Relaxed structures from a DFT study of these cases:
- the (001) surface of CuAl (C2/m)
- the (100) surface of CuAl (C2/m)
- the (110) surface of CuAl (C2/m)
- the (201) surface of CuAl (C2/m)
- the (111) surface of CuAl (C2/m)
- the (310) surface of CuAl (C2/m)

They can include metastable forms and reference structures, such as a clean host or a free molecule. Learned potentials proposed many of the starting structures, and made any amorphous part.

A slab (13 Al and 14 Cu atoms), relaxed in rev-vdW-DF2 with the first 3 atoms held:
27
Lattice="4.0851 0 0 -2.0425 6.0318 0 0 0 28" pbc="T T F"
Al 0 0.421 12.991
Al 0 4.423 13.213
Al 2.042 2.393 13.436
Cu 0.003 2.069 6.183
Cu 2.045 0.477 6.26
Al 0.002 4.349 7.301
Al 2.045 2.556 7.364
Al 0.002 0.21 7.733
Cu 0.001 2.54 9.088
Cu 2.044 4.188 9.095
Al 0.001 4.937 10.33
Cu 0.001 0.355 10.383
Al 2.044 1.804 10.365
Cu 0 2.523 11.733
Cu 2.043 4.179 11.685
Cu 2.043 0.291 14.694
Cu 2.042 4.666 14.742
Cu 2.042 2.459 16.044
Al 0 1.009 16.062
Al -0.001 3.908 16.097
Cu 2.042 0.274 17.339
Cu 2.042 4.657 17.332
Al 2.042 2.603 18.694
Al -0.002 0.258 19.062
Al -0.001 4.496 19.126
Cu 2.041 0.745 20.244
Cu -0.001 2.337 20.168

A slab (18 Al and 15 Cu atoms), relaxed in rev-vdW-DF2 with the first 7 atoms held:
33
Lattice="4.0851 0 0 -2.0425 6.0318 0 0 0 31" pbc="T T F"
Cu 0 2.589 13.436
Cu 2.042 4.247 13.351
Cu 0 0.371 14.724
Al 0 4.95 14.697
Al 2.043 1.823 14.75
Cu 2.042 4.184 16.012
Cu 0 2.526 16.096
Al -0.007 0.207 5.979
Al 2.036 2.377 5.975
Al -0.009 4.329 6.478
Cu 2.04 0.504 7.708
Cu -0.004 2.111 7.659
Al 2.039 2.846 8.977
Al 2.039 5.804 8.998
Cu -0.004 4.315 9.079
Cu 2.041 0.457 10.41
Cu -0.003 2.115 10.362
Al 0 4.385 11.67
Al 2.041 2.355 11.881
Al -0.001 0.314 12.102
Al -0.003 0.427 17.345
Al -0.001 4.417 17.567
Al 2.041 2.387 17.777
Cu 2.041 0.284 19.037
Cu 2.04 4.658 19.085
Al -0.002 0.969 20.448
Cu 2.04 2.458 20.369
Al -0.002 3.927 20.471
Cu 2.041 0.238 21.739
Cu 2.04 4.663 21.789
Al 2.04 2.445 22.97
Al -0.001 0.536 23.467
Al -0.003 4.397 23.473

A slab (16 Al and 15 Cu atoms), relaxed in rev-vdW-DF2 with the first 7 atoms held:
31
Lattice="4.0851 0 0 -2.0425 6.0318 0 0 0 31" pbc="T T F"
Cu 2.042 4.247 13.129
Cu 0 2.589 13.213
Cu 0 0.371 14.501
Al 2.043 1.823 14.528
Al 0 4.95 14.475
Cu 2.042 4.184 15.789
Cu 0 2.526 15.874
Al 2.042 5.945 6.094
Al -0.001 4.157 6.305
Cu -0.001 1.993 7.436
Cu 2.042 0.455 7.519
Al 2.042 2.811 8.615
Cu -0.001 4.274 8.879
Al 2.042 5.749 8.9
Cu 0 2.091 10.091
Cu 2.042 0.447 10.203
Al 0 4.375 11.444
Al 2.042 2.378 11.625
Al -0.001 0.329 11.89
Al 0.001 0.412 17.113
Al 0 4.395 17.378
Al 2.043 2.398 17.559
Cu 2.043 0.294 18.8
Cu 2.043 4.683 18.911
Al 0.001 1.024 20.102
Cu 2.044 2.499 20.124
Al 0.001 3.962 20.387
Cu 2.044 0.287 21.483
Cu 2.044 4.781 21.567
Al 2.045 2.616 22.697
Al 0.002 0.829 22.908

A slab (14 Al and 15 Cu atoms), relaxed in rev-vdW-DF2 with the first 7 atoms held:
29
Lattice="4.0851 0 0 -2.0425 6.0318 0 0 0 30" pbc="T T F"
Cu 2.042 4.247 12.906
Cu 0 2.589 12.991
Cu 0 0.371 14.279
Al 2.043 1.823 14.305
Al 0 4.95 14.253
Cu 2.042 4.184 15.567
Cu 0 2.526 15.652
Al 0.465 4.287 6.311
Cu 2.102 0.532 7.301
Cu 0.06 2.002 7.259
Al 2.085 2.826 8.436
Al 2.082 5.764 8.485
Cu 0.018 4.289 8.748
Cu 0.022 2.086 9.899
Cu 2.064 0.448 9.954
Al 0.003 4.396 11.264
Al 2.05 2.381 11.388
Al 0.007 0.317 11.649
Al -0.009 0.424 16.909
Al -0.009 4.391 17.171
Al 2.038 2.377 17.294
Cu 2.019 0.293 18.604
Cu 2.019 4.688 18.659
Cu 2.021 2.484 19.809
Al -0.043 1.01 20.075
Al -0.045 3.946 20.123
Cu 1.981 0.209 21.258
Cu 1.98 4.772 21.299
Al 1.593 2.486 22.248

A slab (12 Al and 15 Cu atoms), relaxed in rev-vdW-DF2 with the first 7 atoms held:
27
Lattice="4.0851 0 0 -2.0425 6.0318 0 0 0 28" pbc="T T F"
Cu 2.042 4.247 11.668
Cu 0 2.589 11.752
Cu 0 0.371 13.04
Al 0 4.95 13.014
Al 2.043 1.823 13.067
Cu 2.042 4.184 14.328
Cu 0 2.526 14.413
Cu 2.044 0.587 6.181
Cu 0.002 1.97 6.155
Al 2.044 2.878 7.217
Al 2.044 5.743 7.263
Cu 0.002 4.298 7.408
Cu 0.001 2.119 8.721
Cu 2.044 0.435 8.754
Al 0 4.379 9.991
Al 2.043 2.371 10.166
Al 0.001 0.298 10.394
Al 0 0.444 15.686
Al 0 4.402 15.915
Al 2.043 2.394 16.089
Cu 2.043 0.307 17.327
Cu 2.043 4.655 17.36
Cu 2.042 2.475 18.673
Al 0 1.031 18.817
Al 0 3.895 18.863
Cu 2.042 0.155 19.899
Cu 2.042 4.804 19.926

A slab (17 Al and 16 Cu atoms), relaxed in rev-vdW-DF2 with the first 3 atoms held:
33
Lattice="4.0851 0 0 -2.0425 6.0318 0 0 0 31" pbc="T T F"
Al 0 4.38 14.305
Al 2.042 2.35 14.528
Al 0 0.321 14.75
Al -0.001 0.779 6.075
Cu 2.041 2.193 6.107
Al -0.002 3.584 6.24
Cu -0.001 6.003 7.224
Cu 2.041 4.425 7.308
Al 2.042 2.309 8.62
Al -0.001 0.273 8.841
Al -0.002 4.297 9.099
Cu 0 2.176 10.329
Cu 2.042 0.529 10.388
Al 2.043 2.884 11.673
Cu 0 4.337 11.689
Al 2.043 5.792 11.714
Cu 0 2.118 12.977
Cu 2.043 0.455 13.054
Cu 2.041 4.246 16.001
Cu -0.001 2.583 16.078
Al -0.002 4.941 17.342
Cu -0.002 0.364 17.366
Al 2.04 1.817 17.383
Cu -0.003 2.526 18.727
Cu 2.04 4.173 18.667
Al -0.004 0.405 19.956
Al -0.004 4.43 20.214
Al 2.039 2.393 20.437
Cu 2.038 0.277 21.747
Cu 2.038 4.732 21.833
Al -0.004 1.119 22.815
Cu 2.038 2.509 22.95
Al -0.004 3.923 22.98

A slab (14 Al and 12 Cu atoms), relaxed in rev-vdW-DF2 with the first 8 atoms held:
26
Lattice="4.0851 0 0 0 6.9136 0 0 0 26" pbc="T T F"
Cu 0 2.307 10.82
Al 2.042 0.79 10.945
Al 0 4.782 11.275
Cu 2.042 3.325 12.131
Cu 0 0.089 12.292
Al 2.042 5.547 13.147
Al 0 2.624 13.478
Cu 2.042 1.108 13.602
Al 0 4.555 6.233
Al 2.042 1.156 6.567
Cu 0 6.831 7.146
Cu 2.042 3.516 7.272
Al 0 2.144 8.164
Al 2.042 6.006 8.434
Cu 0 4.571 8.763
Al 2.042 3.399 9.707
Cu 0 6.91 9.707
Al 0 0.016 14.716
Cu 2.043 3.419 14.715
Cu 2.043 5.758 15.659
Al 0 4.323 15.989
Al 2.043 1.271 16.258
Cu 0 6.812 17.15
Cu 2.042 3.498 17.276
Al 0 2.258 17.856
Al 2.043 5.773 18.19

A slab (17 Al and 17 Cu atoms), relaxed in rev-vdW-DF2 with the first 6 atoms held:
34
Lattice="4.0851 0 0 0 6.9136 0 0 0 30" pbc="T T F"
Al 2.042 6.084 13.147
Cu 0 4.567 13.271
Al 2.042 3.437 14.353
Cu 0 6.894 14.353
Cu 0 2.307 15.434
Al 2.042 0.79 15.559
Al 0 4.507 6.246
Cu 2.043 3.261 6.903
Cu 0.001 0.004 7.044
Al 2.043 5.588 7.724
Al 0 2.503 8.175
Cu 2.043 1.074 8.332
Cu 2.043 3.445 9.398
Al 0 6.883 9.412
Cu 2.043 5.786 10.451
Al 0 4.245 10.596
Al 2.043 1.337 10.937
Cu 0 6.776 11.811
Cu 2.043 3.57 11.952
Al 0 2.097 12.801
Al 0 4.777 15.905
Cu 2.043 3.304 16.754
Cu 0 0.098 16.894
Al 2.043 5.537 17.768
Al 0 2.628 18.109
Cu 2.043 1.088 18.253
Cu 2.043 3.428 19.307
Al 0 6.904 19.293
Cu 2.043 5.799 20.373
Al 0 4.369 20.529
Al 2.043 1.285 20.981
Cu 0 6.869 21.661
Cu 2.043 3.612 21.802
Al 0 2.366 22.459

A slab (15 Al and 17 Cu atoms), relaxed in rev-vdW-DF2 with the first 6 atoms held:
32
Lattice="4.0851 0 0 0 6.9136 0 0 0 28" pbc="T T F"
Al 2.042 6.084 12.292
Cu 0 4.567 12.416
Al 2.042 3.437 13.497
Cu 0 6.894 13.497
Cu 0 2.307 14.579
Al 2.042 0.79 14.703
Cu 2.043 3.174 6.123
Cu 0 0.237 6.217
Al 2.043 5.535 6.789
Al 0 2.584 7.364
Cu 2.043 1.05 7.482
Al 0 6.78 8.521
Cu 2.043 3.447 8.583
Cu 2.043 5.768 9.605
Al 0 4.243 9.761
Al 2.043 1.327 10.048
Cu 0 6.779 10.943
Cu 2.043 3.551 11.116
Al 0 2.095 11.946
Al 0 4.779 15.049
Cu 2.043 3.323 15.879
Cu 0 0.095 16.052
Al 2.043 5.547 16.947
Al 0 2.63 17.234
Cu 2.043 1.105 17.39
Cu 2.043 3.426 18.412
Al 0 0.094 18.474
Cu 2.043 5.824 19.513
Al 0 4.29 19.631
Al 2.043 1.338 20.207
Cu 0 6.637 20.779
Cu 2.043 3.699 20.872

A slab (15 Al and 15 Cu atoms), relaxed in rev-vdW-DF2 with the first 6 atoms held:
30
Lattice="4.0851 0 0 0 6.9136 0 0 0 28" pbc="T T F"
Al 2.042 6.084 12.131
Cu 0 4.567 12.255
Al 2.042 3.437 13.336
Cu 0 6.894 13.336
Cu 0 2.307 14.418
Al 2.042 0.79 14.542
Cu 0 0.047 6.114
Al 2.043 5.496 6.741
Al 0 2.539 7.205
Cu 2.043 1.096 7.3
Cu 2.043 3.463 8.293
Al 0 6.799 8.412
Cu 2.043 5.74 9.488
Al 0 4.211 9.567
Al 2.043 1.338 9.856
Cu 0 6.781 10.805
Cu 2.043 3.545 10.941
Al 0 2.099 11.777
Al 0 4.775 14.896
Cu 2.042 3.329 15.732
Cu 0 0.093 15.868
Al 2.042 5.536 16.816
Al 0 2.662 17.106
Cu 2.042 1.134 17.185
Al 0 0.075 18.26
Cu 2.043 3.412 18.379
Cu 2.042 5.779 19.372
Al 0 4.336 19.467
Al 2.042 1.38 19.932
Cu 0 6.829 20.559

A slab (15 Al and 13 Cu atoms), relaxed in rev-vdW-DF2 with the first 6 atoms held:
28
Lattice="4.0851 0 0 0 6.9136 0 0 0 26" pbc="T T F"
Al 2.042 6.084 11.275
Cu 0 4.567 11.4
Al 2.042 3.437 12.481
Cu 0 6.894 12.481
Cu 0 2.307 13.562
Al 2.042 0.79 13.687
Al 2.042 5.364 6.011
Cu 2.043 0.983 6.595
Al 0 2.448 6.642
Al 0 6.693 7.256
Cu 2.042 3.393 7.529
Cu 2.043 5.76 8.649
Al 0 4.279 8.741
Al 2.042 1.295 9.087
Cu 0 6.774 9.866
Cu 2.043 3.543 10.098
Al 0 2.072 10.933
Al 0 4.802 14.03
Cu 2.042 3.331 14.865
Cu 0 0.1 15.097
Al 2.043 5.579 15.875
Al 0 2.595 16.221
Cu 2.042 1.114 16.314
Cu 2.042 3.481 17.434
Al 0 0.181 17.706
Al 0 4.426 18.321
Cu 2.042 5.891 18.367
Al 2.042 1.51 18.951

A slab (13 Al and 13 Cu atoms), relaxed in rev-vdW-DF2 with the first 6 atoms held:
26
Lattice="4.0851 0 0 0 6.9136 0 0 0 26" pbc="T T F"
Al 2.042 6.084 10.945
Cu 0 4.567 11.069
Al 2.042 3.437 12.15
Cu 0 6.894 12.15
Cu 0 2.307 13.232
Al 2.042 0.79 13.356
Cu 2.043 1.004 6.409
Al 0 2.392 6.381
Al 0 6.647 6.969
Cu 2.042 3.391 7.253
Cu 2.043 5.799 8.163
Al 0 4.301 8.427
Al 2.042 1.294 8.847
Cu 0 6.764 9.55
Cu 2.043 3.595 9.762
Al 0 2.091 10.605
Al 0 4.783 13.696
Cu 2.042 3.279 14.539
Cu 0 0.11 14.751
Al 2.043 5.579 15.454
Al 0 2.573 15.874
Cu 2.042 1.075 16.138
Cu 2.042 3.483 17.048
Al 0 0.227 17.332
Al 0 4.482 17.919
Cu 2.042 5.87 17.891

A slab (11 Al and 13 Cu atoms), relaxed in rev-vdW-DF2 with the first 6 atoms held:
24
Lattice="4.0851 0 0 0 6.9136 0 0 0 26" pbc="T T F"
Al 2.042 6.084 10.82
Cu 0 4.567 10.945
Al 2.042 3.437 12.026
Cu 0 6.894 12.026
Cu 0 2.307 13.107
Al 2.042 0.79 13.232
Cu 2.042 0.941 6.295
Al 0 6.675 6.827
Cu 2.042 3.271 7.2
Cu 2.042 5.717 8.091
Al 0 4.255 8.276
Al 2.042 1.259 8.686
Cu 0 6.752 9.419
Cu 2.042 3.564 9.655
Al 0 2.08 10.467
Al 0 4.794 13.585
Cu 2.042 3.309 14.396
Cu 0 0.122 14.633
Al 2.043 5.615 15.365
Al 0 2.619 15.776
Cu 2.043 1.156 15.96
Cu 2.042 3.603 16.851
Al 0.001 0.2 17.225
Cu 2.043 5.933 17.757

A slab (16 Al and 16 Cu atoms), relaxed in rev-vdW-DF2 with the first 8 atoms held:
32
Lattice="4.0851 0 0 0 6.9136 0 0 0 28" pbc="T T F"
Cu 2.042 5.766 12.026
Al 0 4.25 12.15
Al 2.042 1.327 12.481
Cu 0 6.785 13.336
Cu 2.042 3.549 13.497
Al 0 2.092 14.353
Al 2.042 6.084 14.684
Cu 0 4.567 14.808
Al 2.042 3.632 5.863
Cu 4.085 6.84 6.147
Cu 4.085 2.367 6.971
Al 2.042 0.925 7.136
Al 0 4.762 7.499
Cu 2.042 3.322 8.373
Cu 4.085 0.108 8.569
Al 2.042 5.552 9.381
Al 0 2.634 9.689
Cu 2.042 1.121 9.846
Cu 2.043 3.442 10.934
Al 0 6.898 10.943
Al 2.043 3.435 15.891
Cu 0 6.891 15.9
Cu 0 2.298 16.988
Al 2.043 0.785 17.145
Al 0 4.781 17.452
Cu 2.043 3.31 18.266
Cu 0 0.096 18.46
Al 2.043 5.569 19.336
Al 0.001 2.493 19.698
Cu 2.043 1.051 19.862
Cu 2.043 3.491 20.688
Al 0 6.7 20.971

A slab (14 Al and 14 Cu atoms), relaxed in rev-vdW-DF2 with the first 8 atoms held:
28
Lattice="4.0851 0 0 0 6.9136 0 0 0 26" pbc="T T F"
Cu 2.042 5.766 10.945
Al 0 4.25 11.069
Al 2.042 1.327 11.4
Cu 0 6.785 12.255
Cu 2.042 3.549 12.416
Al 0 2.092 13.271
Al 2.042 6.084 13.602
Cu 0 4.567 13.727
Cu 0.001 2.237 6.191
Al 2.043 0.915 6.285
Al 0.001 4.63 6.648
Cu 2.043 3.297 7.238
Cu 0 0.024 7.377
Al 2.043 5.562 8.254
Al 0 2.533 8.727
Cu 2.043 1.072 8.879
Cu 2.043 3.46 9.835
Al 0 6.836 9.84
Al 2.042 3.5 14.832
Cu 0 6.875 14.836
Cu 0 2.351 15.793
Al 2.042 0.889 15.942
Al 0 4.775 16.418
Cu 2.042 3.4 17.294
Cu 0 0.128 17.431
Al 2.042 5.708 18.024
Al 0 2.509 18.387
Cu 2.042 1.188 18.479

A slab (20 Al and 17 Cu atoms), relaxed in rev-vdW-DF2 with the first 7 atoms held:
37
Lattice="6.3682 0 0 -2.618 5.8081 0 0 0 27" pbc="T T F"
Cu 0.21 3.84 11.99
Al 2.204 5.197 12.378
Cu 0.15 1.24 12.552
Cu 2.252 2.652 12.965
Cu 4.353 4.064 13.377
Al 2.299 0.107 13.551
Cu 4.293 1.464 13.939
Al 1.954 1.081 6.406
Al 3.729 2.843 6.527
Cu 3.984 5.243 6.528
Al -0.262 4.258 7.153
Al -0.604 1.448 7.63
Cu 1.486 2.925 8.199
Cu 1.483 0.331 8.849
Al 3.411 4.353 8.799
Cu 3.58 1.768 9.043
Cu -0.721 3.206 9.594
Al 0.959 5.067 9.765
Cu 5.591 0.654 10.164
Al 1.549 2.155 10.599
Al -1.588 5.137 11.102
Al 4.261 2.316 11.502
Al 0.243 2.988 14.428
Al 6.091 0.167 14.827
Al 2.955 3.149 15.33
Cu -1.087 4.65 15.765
Al 3.545 0.237 16.165
Cu 5.224 2.098 16.336
Cu 0.923 3.536 16.886
Al 1.093 0.951 17.13
Cu 3.021 4.973 17.08
Cu 3.017 2.378 17.731
Al -1.26 3.856 18.299
Al 4.765 1.046 18.776
Cu 0.519 0.061 19.401
Al 0.775 2.46 19.402
Al 2.549 4.223 19.522

A slab (18 Al and 17 Cu atoms), relaxed in rev-vdW-DF2 with the first 7 atoms held:
35
Lattice="6.3682 0 0 -2.618 5.8081 0 0 0 27" pbc="T T F"
Cu 0.21 3.84 11.602
Al 2.204 5.197 11.99
Cu 0.15 1.24 12.164
Cu 2.252 2.652 12.577
Cu 4.353 4.064 12.989
Al 2.299 0.107 13.163
Cu 4.293 1.464 13.551
Cu 0.874 0.114 6.171
Al 3.064 1.178 6.479
Al -0.152 4.246 6.744
Al 5.628 1.523 7.294
Cu 1.511 2.83 7.751
Al 3.513 4.347 7.892
Cu 1.532 0.325 8.547
Cu 3.584 1.835 8.826
Cu -0.71 3.273 9.179
Al 1.074 5.021 9.275
Cu 5.614 0.65 9.756
Al 1.515 2.159 10.224
Al -1.635 5.091 10.685
Al 4.303 2.308 11.15
Al 0.2 2.996 14.003
Al 6.139 0.213 14.468
Al 2.989 3.145 14.929
Cu -1.11 4.654 15.397
Al 3.429 0.284 15.879
Cu 5.214 2.031 15.974
Cu 0.92 3.47 16.327
Cu 2.972 4.98 16.606
Al 0.99 0.958 17.264
Cu 2.992 2.474 17.401
Al -1.124 3.782 17.858
Al 4.655 1.058 18.409
Al 1.44 4.126 18.673
Cu 3.629 5.191 18.983

A slab (18 Al and 15 Cu atoms), relaxed in rev-vdW-DF2 with the first 7 atoms held:
33
Lattice="6.3682 0 0 -2.618 5.8081 0 0 0 26" pbc="T T F"
Cu 0.21 3.84 11.149
Al 2.204 5.197 11.537
Cu 0.15 1.24 11.711
Cu 2.252 2.652 12.124
Cu 4.353 4.064 12.537
Al 2.299 0.107 12.711
Cu 4.293 1.464 13.099
Al -0.655 4.097 6.272
Al 1.281 5.749 6.425
Al -0.475 1.521 6.841
Cu 1.429 3.118 7.397
Cu 1.555 0.373 7.799
Al 3.488 4.367 7.776
Cu 3.564 1.81 8.243
Cu -0.745 3.212 8.816
Al 0.925 5.075 9.051
Cu 5.593 0.649 9.3
Al 1.524 2.117 9.723
Al -1.623 5.132 10.221
Al 4.243 2.299 10.678
Al 0.261 3.005 13.57
Al 6.127 0.172 14.027
Al 2.98 3.187 14.525
Cu -1.089 4.656 14.948
Al 3.579 0.229 15.196
Cu 5.248 2.092 15.432
Cu 0.94 3.494 16.005
Cu 2.949 4.931 16.448
Al 1.016 0.938 16.471
Cu 3.075 2.186 16.851
Al -1.389 3.783 17.406
Al 0.605 5.363 17.823
Al 5.159 1.207 17.975

A slab (21 Al and 20 Cu atoms), relaxed in rev-vdW-DF2 with the first 7 atoms held:
41
Lattice="6.3682 0 0 -2.618 5.8081 0 0 0 29" pbc="T T F"
Al 0.991 5.069 12.25
Cu 5.603 0.618 12.638
Al 1.531 2.153 13.091
Al -1.586 5.133 13.551
Al 4.283 2.305 14.012
Cu 0.21 3.84 14.464
Al 2.204 5.197 14.852
Al 0.983 3.498 5.972
Al 0.708 0.761 6.472
Cu 2.776 2.159 6.97
Al -1.557 3.495 7.28
Cu 0.133 5.354 7.371
Cu 4.876 0.963 7.758
Cu 0.592 2.368 8.436
Al 2.265 4.249 8.392
Cu -2.102 5.585 8.858
Al 2.837 1.277 9.28
Al -0.292 4.287 9.757
Al 5.539 1.445 10.204
Cu 1.518 2.996 10.723
Al 3.507 4.349 11.052
Cu 1.459 0.395 11.245
Cu 3.558 1.803 11.662
Cu -0.714 3.209 12.078
Cu 0.16 1.248 15.024
Cu 2.256 2.655 15.44
Cu 4.355 4.063 15.858
Al 2.307 0.108 16.051
Cu 4.296 1.462 16.379
Al 0.274 3.012 16.898
Al 6.105 0.17 17.345
Al 2.976 3.18 17.823
Cu -1.07 4.681 18.244
Al 3.548 0.208 18.711
Cu 5.222 2.089 18.667
Cu 0.937 3.494 19.345
Cu 3.061 4.91 19.734
Al 1.002 0.962 19.821
Cu 3.037 2.298 20.132
Al -1.263 3.698 20.629
Al 4.833 0.96 21.13

A slab (19 Al and 20 Cu atoms), relaxed in rev-vdW-DF2 with the first 7 atoms held:
39
Lattice="6.3682 0 0 -2.618 5.8081 0 0 0 28" pbc="T T F"
Al 0.991 5.069 11.79
Cu 5.603 0.618 12.178
Al 1.531 2.153 12.631
Al -1.586 5.133 13.091
Al 4.283 2.305 13.551
Cu 0.21 3.84 14.004
Al 2.204 5.197 14.392
Al 0.772 0.517 6.112
Cu 2.794 2.052 6.547
Al -1.551 3.491 6.832
Cu 0.202 5.285 7.032
Cu 4.905 0.934 7.318
Cu 0.583 2.42 7.772
Al 2.328 4.215 7.813
Cu -2.115 5.601 8.529
Al 2.831 1.255 8.85
Al -0.267 4.282 9.291
Al 5.558 1.508 9.723
Cu 1.503 2.961 10.225
Al 3.485 4.344 10.588
Cu 1.47 0.382 10.834
Cu 3.562 1.809 11.198
Cu -0.713 3.213 11.609
Cu 0.159 1.245 14.572
Cu 2.252 2.648 14.984
Cu 4.344 4.076 15.348
Al 2.329 0.114 15.594
Cu 4.312 1.497 15.957
Al 0.256 2.95 16.458
Al 6.081 0.175 16.891
Al 2.983 3.202 17.331
Cu -1.057 4.664 17.653
Al 3.486 0.241 18.37
Cu 5.232 2.037 18.41
Cu 0.909 3.522 18.864
Cu 2.994 4.979 19.15
Al 0.997 0.965 19.35
Cu 3.02 2.405 19.634
Al -1.325 3.94 20.07

A slab (17 Al and 20 Cu atoms), relaxed in rev-vdW-DF2 with the first 7 atoms held:
37
Lattice="6.3682 0 0 -2.618 5.8081 0 0 0 27" pbc="T T F"
Al 0.991 5.069 11.337
Cu 5.603 0.618 11.725
Al 1.531 2.153 12.178
Al -1.586 5.133 12.638
Al 4.283 2.305 13.098
Cu 0.21 3.84 13.551
Al 2.204 5.197 13.939
Cu 2.794 2.105 6.195
Al -1.538 3.459 6.488
Cu 0.185 5.312 6.653
Cu 4.867 0.954 6.959
Cu 0.584 2.395 7.361
Al 2.285 4.25 7.445
Cu -2.052 5.637 7.861
Al 2.811 1.269 8.429
Al -0.295 4.274 8.876
Al 5.605 1.479 9.283
Cu 1.519 3.005 9.793
Al 3.509 4.37 10.102
Cu 1.452 0.392 10.346
Cu 3.57 1.811 10.743
Cu -0.716 3.22 11.164
Cu 0.162 1.238 14.112
Cu 2.244 2.647 14.533
Cu 4.362 4.066 14.93
Al 2.305 0.088 15.174
Cu 4.295 1.453 15.483
Al 0.209 2.979 15.993
Al 6.109 0.184 16.401
Al 3.003 3.189 16.847
Cu -1.12 4.63 17.416
Al 3.529 0.208 17.832
Cu 5.23 2.063 17.915
Cu 0.947 3.504 18.318
Cu 3.011 4.953 18.623
Al 0.983 0.999 18.788
Cu 3.019 2.354 19.081

A slab (17 Al and 18 Cu atoms), relaxed in rev-vdW-DF2 with the first 7 atoms held:
35
Lattice="6.3682 0 0 -2.618 5.8081 0 0 0 26" pbc="T T F"
Al 0.991 5.069 10.949
Cu 5.603 0.618 11.337
Al 1.531 2.153 11.79
Al -1.586 5.133 12.25
Al 4.283 2.305 12.711
Cu 0.21 3.84 13.163
Al 2.204 5.197 13.551
Al 4.695 3.334 6.356
Cu 0.184 5.108 6.35
Cu 4.845 0.867 6.627
Cu 0.524 2.408 7.007
Al 2.286 4.213 7.164
Cu -2.039 5.637 7.499
Al 2.743 1.393 7.752
Al -0.289 4.311 8.587
Al 5.588 1.456 8.914
Cu 1.534 2.995 9.393
Al 3.52 4.383 9.76
Cu 1.468 0.44 9.933
Cu 3.558 1.798 10.304
Cu -0.704 3.184 10.815
Cu 0.15 1.274 13.686
Cu 2.256 2.659 14.196
Cu 4.346 4.018 14.567
Al 2.294 0.075 14.741
Cu 4.28 1.463 15.107
Al 0.226 3.002 15.586
Al 6.103 0.147 15.913
Al 3.071 3.064 16.748
Cu -1.134 4.629 17.002
Al 3.528 0.245 17.337
Cu 5.29 2.05 17.494
Cu 0.969 3.591 17.873
Al 1.118 1.124 18.145
Cu 3.012 5.158 18.15

A slab (15 Al and 18 Cu atoms), relaxed in rev-vdW-DF2 with the first 7 atoms held:
33
Lattice="6.3682 0 0 -2.618 5.8081 0 0 0 26" pbc="T T F"
Al 0.991 5.069 10.775
Cu 5.603 0.618 11.163
Al 1.531 2.153 11.616
Al -1.586 5.133 12.076
Al 4.283 2.305 12.537
Cu 0.21 3.84 12.989
Al 2.204 5.197 13.377
Cu 0.32 5.083 6.232
Cu 4.899 0.793 6.519
Cu 0.606 2.39 6.859
Al 2.455 4.102 6.981
Cu -1.994 5.675 7.347
Al 2.772 1.322 7.669
Al -0.418 4.157 8.288
Al 5.606 1.432 8.754
Cu 1.517 3.001 9.261
Al 3.491 4.392 9.586
Cu 1.488 0.403 9.771
Cu 3.556 1.792 10.157
Cu -0.733 3.216 10.597
Cu 0.179 1.242 13.556
Cu 2.258 2.666 13.996
Cu 4.326 4.056 14.382
Al 2.323 0.067 14.566
Cu 4.297 1.458 14.892
Al 0.208 3.029 15.398
Al -0.135 0.304 15.865
Al 3.043 3.139 16.483
Cu -1.176 4.596 16.804
Al 3.362 0.359 17.172
Cu 5.209 2.072 17.292
Cu 0.916 3.668 17.633
Cu 2.878 5.185 17.921

A slab (20 Al and 21 Cu atoms), relaxed in rev-vdW-DF2 with the first 7 atoms held:
41
Lattice="6.3682 0 0 -2.618 5.8081 0 0 0 29" pbc="T T F"
Cu 1.521 2.994 12.577
Al 3.515 4.351 12.965
Cu 1.461 0.394 13.139
Cu 3.562 1.806 13.551
Cu -0.705 3.218 13.964
Al 0.991 5.069 14.138
Cu 5.603 0.618 14.526
Cu 3.571 5.695 6.181
Cu 1.99 1.404 6.519
Al 3.704 3.212 6.623
Cu -0.766 4.762 7.042
Al 4.08 0.342 7.284
Al 1.028 3.364 7.68
Al 0.511 0.65 8.357
Cu 2.824 2.151 8.883
Al -1.525 3.5 9.169
Cu 0.168 5.347 9.367
Cu 4.852 0.952 9.753
Cu 0.593 2.399 10.169
Al 2.305 4.223 10.315
Cu -2.071 5.591 10.743
Al 2.835 1.291 11.218
Al -0.274 4.287 11.658
Al 5.599 1.468 12.114
Al 1.525 2.144 14.989
Al -1.588 5.133 15.444
Al 4.29 2.321 15.885
Cu 0.21 3.83 16.36
Al 2.202 5.198 16.787
Cu 0.164 1.213 16.933
Cu 2.273 2.661 17.35
Cu 4.338 4.074 17.735
Al 2.282 0.113 17.933
Cu 4.302 1.461 18.22
Al 0.246 2.962 18.745
Al 6.097 0.248 19.422
Al 3.045 3.27 19.818
Cu -1.095 4.658 20.06
Al 3.42 0.402 20.479
Cu 5.136 2.208 20.583
Cu 0.937 3.727 20.921

A slab (20 Al and 19 Cu atoms), relaxed in rev-vdW-DF2 with the first 7 atoms held:
39
Lattice="6.3682 0 0 -2.618 5.8081 0 0 0 28" pbc="T T F"
Cu 1.521 2.994 12.164
Al 3.515 4.351 12.552
Cu 1.461 0.394 12.726
Cu 3.562 1.806 13.139
Cu -0.705 3.218 13.551
Al 0.991 5.069 13.725
Cu 5.603 0.618 14.113
Cu 2.162 1.422 6.195
Al 3.872 3.151 6.288
Cu -0.749 4.791 6.648
Al 4.166 0.25 6.915
Al 1.049 3.351 7.285
Al 0.424 0.602 7.754
Cu 2.843 2.178 8.536
Al -1.501 3.53 8.81
Cu 0.162 5.379 8.986
Cu 4.874 0.961 9.306
Cu 0.608 2.366 9.738
Al 2.285 4.239 9.922
Cu -2.066 5.613 10.297
Al 2.854 1.283 10.824
Al -0.282 4.282 11.247
Al 5.605 1.471 11.692
Al 1.52 2.141 14.585
Al -1.579 5.138 15.03
Al 4.271 2.329 15.453
Cu 0.205 3.807 15.98
Al 2.222 5.182 16.355
Cu 0.149 1.247 16.539
Cu 2.251 2.652 16.971
Cu 4.346 4.041 17.291
Al 2.258 0.083 17.467
Cu 4.283 1.435 17.741
Al 0.334 3.01 18.523
Al 6.077 0.261 18.993
Al 2.96 3.362 19.362
Cu -1.111 4.629 19.629
Al 3.254 0.461 19.989
Cu 4.964 2.19 20.082
